Relaxed structures from a DFT study of the gas-phase abstraction Ir(MeCp)(chd) + Cl → Ir(cyclo[C(CH2)CHCHCHCH])(chd) + HCl; chd: 1,3-cyclohexadiene

They can include metastable forms and fragments. Learned potentials proposed many of the starting structures.

The reactants' complex (12 C, 1 Cl, 15 H and 1 Ir atoms, doublet), relaxed in ωB97X-D3(BJ):
29
pbc="F F F"
Ir -0.145 -0.291 0.134
C 2.574 1.132 1.65
H 3.326 1.05 2.451
H 3.099 1.322 0.703
H 1.926 1.994 1.869
C 1.745 -0.116 1.565
C 1.886 -1.172 0.606
H 2.641 -1.218 -0.179
C 0.884 -2.155 0.878
H 0.737 -3.092 0.343
C 0.126 -1.696 2.004
H -0.704 -2.228 2.467
C 0.753 -0.521 2.511
H 0.381 0.093 3.329
C -0.985 -1.209 -1.576
H -0.92 -2.293 -1.702
C 0.096 -0.346 -1.963
H 1.016 -0.748 -2.394
C -0.068 1.02 -1.553
H 0.815 1.661 -1.643
C -1.405 1.713 -1.755
H -1.494 2.012 -2.814
H -1.414 2.63 -1.152
C -2.562 0.79 -1.332
H -3.133 1.25 -0.515
H -3.263 0.612 -2.166
C -2.03 -0.549 -0.848
H -2.762 -1.198 -0.357
Cl -1.119 1.555 1.437
